Relaxed structures: Fm-3m CaS(100) on F-43m BeSe(110)

6 cells of CaS(100) on 5 of BeSe(110), with [01-3] along [1-11]; the film is strained by +1.4% and −4.4% in the plane and +0.8% along its normal. The learned potential PET-MAD placed the film on the substrate, for up to three pairs of terminations. DFT then relaxed up to 6 Å on each side of the interface, with the rest of the substrate held and the rest of the film rigid, and the same atoms of each slab alone.

The interface (50 Be, 42 Ca, 42 S and 50 Se atoms), relaxed in r2SCAN+rVV10:
184
Lattice="-7.291 5.1555 0 -3.6455 -10.311 0 0 0 50.4" pbc="T T F"
Se -3.643 -9.103 6.806
Se -7.289 -3.948 6.806
Se -3.643 -3.948 6.806
Se -7.289 1.208 6.806
Se -3.643 1.208 6.806
Be -5.466 -8.102 7.354
Be -9.112 -2.946 7.354
Be -5.466 -2.946 7.354
Be -1.821 -2.946 7.354
Be -5.466 2.209 7.354
Be -3.643 -10.3 8.684
Se -9.112 -6.44 8.747
Se -5.467 -6.44 8.747
Be -7.288 -5.144 8.684
Be -3.643 -5.144 8.684
Se -9.112 -1.284 8.747
Se -5.467 -1.284 8.747
Se -1.821 -1.284 8.747
Be -7.288 0.011 8.684
Be -3.643 0.011 8.684
Se -3.645 -9.031 10.554
Be -5.467 -7.738 10.576
Se -7.29 -3.875 10.554
Se -3.645 -3.875 10.554
Be -9.112 -2.582 10.576
Be -5.467 -2.582 10.576
Be -1.821 -2.582 10.576
Se -7.29 1.28 10.554
Se -3.645 1.28 10.554
Be -5.467 2.573 10.576
Se -5.468 -6.444 12.375
Be -7.291 -5.155 12.375
Be -3.646 -5.156 12.375
Se -9.114 -1.289 12.375
Se -5.468 -1.289 12.375
Se -1.823 -1.289 12.375
Be -7.291 0 12.375
Be -3.646 0 12.375
Be 0 0 12.375
Se -5.468 3.867 12.375
Se -3.646 -9.022 14.198
Be -5.468 -7.733 14.198
Se -7.291 -3.867 14.198
Se -3.646 -3.867 14.198
Be -9.114 -2.578 14.198
Be -5.468 -2.578 14.198
Be -1.823 -2.578 14.198
Se -7.291 1.289 14.198
Se -3.646 1.289 14.198
Be -5.468 2.578 14.198
Se -5.468 -6.444 16.021
Be -7.291 -5.155 16.021
Be -3.646 -5.156 16.021
Se -9.114 -1.289 16.021
Se -5.468 -1.289 16.021
Se -1.823 -1.289 16.021
Be -7.291 0 16.021
Be -3.646 0 16.021
Be 0 0 16.021
Se -5.468 3.867 16.021
Se -3.646 -9.022 17.843
Be -5.468 -7.733 17.843
Se -7.291 -3.867 17.843
Se -3.646 -3.867 17.843
Be -9.114 -2.578 17.843
Be -5.468 -2.578 17.843
Be -1.823 -2.578 17.843
Se -7.291 1.289 17.843
Se -3.646 1.289 17.843
Be -5.468 2.578 17.843
Se -5.467 -1.307 19.643
Be -7.292 -0.017 19.63
Be -3.653 -0.011 19.628
Be -0.004 -0.002 19.642
Se -9.113 -6.44 19.656
Se -5.462 -6.443 19.659
Be -7.285 -5.155 19.653
Be -3.639 -5.145 19.717
Se -9.112 -1.301 19.672
Se -1.831 -1.299 19.665
Se -7.298 1.319 21.428
Se -3.647 1.324 21.437
Se -3.632 -8.998 21.468
Be -5.448 -7.712 21.505
Se -7.281 -3.876 21.499
Be -5.419 -2.604 21.48
Be -1.885 -2.618 21.506
Be -5.491 2.588 21.491
Se -3.654 -3.924 21.594
Be -9.086 -2.548 21.552
Be -7.259 -0.319 22.804
Be -3.646 -0.343 22.779
Be -7.317 4.808 22.822
Be -7.296 -5.536 22.906
Se -5.45 -1.352 23.296
Se -1.847 -1.362 23.342
Se -5.475 -6.566 23.368
Se -9.051 -1.298 23.378
Se -5.51 3.79 23.389
Be -3.659 -5.223 23.607
S -3.77 -4.601 25.63
Ca -2.823 -2.046 26.349
Ca -4.729 -7.238 26.369
Ca -8.298 -0.421 26.407
S -1.963 0.523 26.437
S -7.407 -6.335 26.549
Ca -10.143 -5.559 26.518
Ca -6.562 -3.749 26.478
S -9.28 -2.98 26.511
Ca -4.696 1.382 26.541
S -7.423 2.164 26.451
S -5.586 -1.212 26.608
S -2.868 -2.111 29.242
S -4.676 -7.207 29.255
Ca -7.418 -6.372 29.317
S -10.173 -5.533 29.327
S -6.469 -3.805 29.297
Ca -9.257 -2.955 29.294
Ca -5.598 -1.215 29.333
S -8.386 -0.366 29.275
Ca -1.955 0.498 29.273
S -4.682 1.362 29.337
Ca -7.433 2.198 29.28
Ca -3.773 -4.659 29.404
Ca -4.69 -7.24 32.156
S -7.424 -6.381 32.156
Ca -10.158 -5.522 32.156
S -3.778 -4.662 32.156
Ca -6.512 -3.803 32.156
S -9.246 -2.944 32.156
Ca -2.867 -2.085 32.156
S -5.601 -1.225 32.156
Ca -8.335 -0.366 32.156
S -1.956 0.493 32.156
Ca -4.69 1.352 32.156
S -7.424 2.212 32.156
S -4.69 -7.24 35.02
Ca -7.424 -6.381 35.02
S -10.158 -5.522 35.02
Ca -3.778 -4.662 35.02
S -6.512 -3.803 35.02
Ca -9.246 -2.944 35.02
S -2.867 -2.085 35.02
Ca -5.601 -1.225 35.02
S -8.335 -0.366 35.02
Ca -1.956 0.493 35.02
S -4.69 1.352 35.02
Ca -7.424 2.212 35.02
Ca -4.69 -7.24 37.884
S -7.424 -6.381 37.884
Ca -10.158 -5.522 37.884
S -3.778 -4.662 37.884
Ca -6.512 -3.803 37.884
S -9.246 -2.944 37.884
Ca -2.867 -2.085 37.884
S -5.601 -1.225 37.884
Ca -8.335 -0.366 37.884
S -1.956 0.493 37.884
Ca -4.69 1.352 37.884
S -7.424 2.212 37.884
S -4.689 -7.242 40.72
S -10.157 -5.523 40.72
S -6.511 -3.805 40.72
S -2.866 -2.086 40.72
S -8.334 -0.368 40.72
S -4.689 1.351 40.72
Ca -7.42 -6.384 40.755
Ca -3.775 -4.666 40.755
Ca -9.243 -2.947 40.755
Ca -5.597 -1.229 40.755
Ca -1.952 0.49 40.755
Ca -7.42 2.208 40.755
Ca -4.684 -7.244 43.528
Ca -10.152 -5.526 43.528
Ca -6.506 -3.807 43.528
Ca -2.861 -2.089 43.528
Ca -8.329 -0.37 43.528
Ca -4.684 1.348 43.528
S -7.419 -6.384 43.613
S -3.773 -4.665 43.613
S -9.241 -2.947 43.613
S -5.596 -1.229 43.613
S -1.95 0.49 43.613
S -7.419 2.209 43.613

The strained slab of Fm-3m CaS(100) alone (42 Ca and 42 S atoms), relaxed in r2SCAN+rVV10:
84
Lattice="-7.291 5.1555 0 -3.6455 -10.311 0 0 0 30.24" pbc="T T F"
S -7.42 -6.384 6.526
S -3.774 -4.665 6.526
S -9.242 -2.947 6.526
S -5.597 -1.228 6.526
S -1.951 0.49 6.526
S -7.42 2.209 6.526
Ca -4.685 -7.243 6.622
Ca -10.153 -5.525 6.622
Ca -6.508 -3.806 6.622
Ca -2.862 -2.088 6.622
Ca -8.331 -0.369 6.622
Ca -4.685 1.349 6.622
S -4.687 -7.242 9.414
Ca -7.421 -6.383 9.392
S -10.155 -5.524 9.414
Ca -3.775 -4.665 9.392
S -6.51 -3.805 9.414
Ca -9.244 -2.946 9.392
S -2.864 -2.087 9.414
Ca -5.598 -1.228 9.392
S -8.333 -0.368 9.414
Ca -1.953 0.491 9.392
S -4.687 1.35 9.414
Ca -7.421 2.209 9.392
Ca -4.689 -7.241 12.256
S -7.423 -6.381 12.256
Ca -10.157 -5.522 12.256
S -3.777 -4.663 12.256
Ca -6.511 -3.804 12.256
S -9.245 -2.944 12.256
Ca -2.866 -2.085 12.256
S -5.6 -1.226 12.256
Ca -8.334 -0.367 12.256
S -1.955 0.493 12.256
Ca -4.689 1.352 12.256
S -7.423 2.211 12.256
S -4.689 -7.241 15.12
Ca -7.423 -6.381 15.12
S -10.157 -5.522 15.12
Ca -3.777 -4.663 15.12
S -6.511 -3.804 15.12
Ca -9.245 -2.944 15.12
S -2.866 -2.085 15.12
Ca -5.6 -1.226 15.12
S -8.334 -0.367 15.12
Ca -1.955 0.493 15.12
S -4.689 1.352 15.12
Ca -7.423 2.211 15.12
Ca -4.689 -7.241 17.984
S -7.423 -6.381 17.984
Ca -10.157 -5.522 17.984
S -3.777 -4.663 17.984
Ca -6.511 -3.804 17.984
S -9.245 -2.944 17.984
Ca -2.866 -2.085 17.984
S -5.6 -1.226 17.984
Ca -8.334 -0.367 17.984
S -1.955 0.493 17.984
Ca -4.689 1.352 17.984
S -7.423 2.211 17.984
S -4.688 -7.242 20.819
S -10.156 -5.524 20.819
S -6.51 -3.805 20.819
S -2.865 -2.087 20.819
S -8.333 -0.368 20.819
S -4.688 1.35 20.819
Ca -7.419 -6.385 20.855
Ca -3.774 -4.666 20.855
Ca -9.242 -2.948 20.855
Ca -5.596 -1.229 20.855
Ca -1.951 0.489 20.855
Ca -7.419 2.208 20.855
Ca -4.683 -7.245 23.628
Ca -10.151 -5.526 23.628
Ca -6.505 -3.808 23.628
Ca -2.86 -2.089 23.628
Ca -8.328 -0.371 23.628
Ca -4.683 1.348 23.628
S -7.418 -6.385 23.712
S -3.772 -4.666 23.712
S -9.24 -2.948 23.712
S -5.595 -1.229 23.712
S -1.949 0.489 23.712
S -7.418 2.208 23.712
